Relaxed crystal structures

RuPtIn2 (Fm-3m), relaxed in r2SCAN+rVV10:
{"group": "Fm-3m", "cell": {"a": 6.454}, "sites": [["In", "8c", 0.25, 0.25, 0.25], ["Ru", "4a", 0, 0, 0], ["Pt", "4b", 0.5, 0.5, 0.5]]}

RhIrIn2 (Fm-3m), relaxed in r2SCAN+rVV10:
{"group": "Fm-3m", "cell": {"a": 6.405}, "sites": [["In", "8c", 0.25, 0.25, 0.25], ["Rh", "4a", 0, 0, 0], ["Ir", "4b", 0.5, 0.5, 0.5]]}

NiRhIn2 (Fm-3m), relaxed in r2SCAN+rVV10:
{"group": "Fm-3m", "cell": {"a": 6.311}, "sites": [["In", "8c", 0.25, 0.25, 0.25], ["Rh", "4a", 0, 0, 0], ["Ni", "4b", 0.5, 0.5, 0.5]]}

NiRhIn2 (Fm-3m), relaxed in PBEsol:
{"group": "Fm-3m", "cell": {"a": 6.308}, "sites": [["In", "8c", 0.25, 0.25, 0.25], ["Rh", "4a", 0, 0, 0], ["Ni", "4b", 0.5, 0.5, 0.5]]}

NiRhIn2 (P4/mmm), relaxed in r2SCAN+rVV10:
{"group": "P4/mmm", "cell": {"a": 3.146, "c": 6.313}, "sites": [["Rh", "1a", 0, 0, 0], ["Ni", "1b", 0, 0, 0.5], ["In", "2h", 0.5, 0.5, 0.259]]}

RhPdIn2 (P4/mmm), relaxed in r2SCAN+rVV10:
{"group": "P4/mmm", "cell": {"a": 3.139, "c": 6.791}, "sites": [["Rh", "1a", 0, 0, 0], ["Pd", "1b", 0, 0, 0.5], ["In", "2h", 0.5, 0.5, 0.2446]]}

RuRhIn2 (Fm-3m), relaxed in r2SCAN+rVV10:
{"group": "Fm-3m", "cell": {"a": 6.376}, "sites": [["In", "8c", 0.25, 0.25, 0.25], ["Rh", "4a", 0, 0, 0], ["Ru", "4b", 0.5, 0.5, 0.5]]}

IrPdIn2 (Fm-3m), relaxed in r2SCAN:
{"group": "Fm-3m", "cell": {"a": 6.496}, "sites": [["In", "8c", 0.25, 0.25, 0.25], ["Ir", "4a", 0, 0, 0], ["Pd", "4b", 0.5, 0.5, 0.5]]}

IrPdIn2 (P4/mmm), relaxed in r2SCAN+rVV10:
{"group": "P4/mmm", "cell": {"a": 3.059, "c": 7.209}, "sites": [["Ir", "1a", 0, 0, 0], ["Pd", "1b", 0, 0, 0.5], ["In", "2h", 0.5, 0.5, 0.2453]]}

IrPdIn2 (P4/mmm), relaxed in r2SCAN:
{"group": "P4/mmm", "cell": {"a": 3.072, "c": 7.245}, "sites": [["Ir", "1a", 0, 0, 0], ["Pd", "1b", 0, 0, 0.5], ["In", "2h", 0.5, 0.5, 0.2448]]}

IrPdIn2 (Fm-3m), relaxed in r2SCAN+rVV10:
{"group": "Fm-3m", "cell": {"a": 6.468}, "sites": [["In", "8c", 0.25, 0.25, 0.25], ["Ir", "4a", 0, 0, 0], ["Pd", "4b", 0.5, 0.5, 0.5]]}

IrPdIn2 (P21), relaxed in r2SCAN+rVV10:
{"group": "P2_1", "cell": {"a": 5.201, "b": 5.138, "c": 5.198, "beta": 89.88}, "sites": [["Ir", "2a", 0.1549, 0.143, 0.8878], ["Pd", "2a", 0.365, 0.8421, 0.4112], ["In", "2a", 0.8521, 0.8247, 0.6013], ["In", "2a", 0.6598, 0.1479, 0.0812]]}

IrPdIn2 (P4/mmm), relaxed in r2SCAN+rVV10:
{"group": "P4/mmm", "cell": {"a": 4.688, "c": 3.07}, "sites": [["Ir", "1a", 0, 0, 0], ["Pd", "1c", 0.5, 0.5, 0], ["In", "2e", 0, 0.5, 0.5]]}
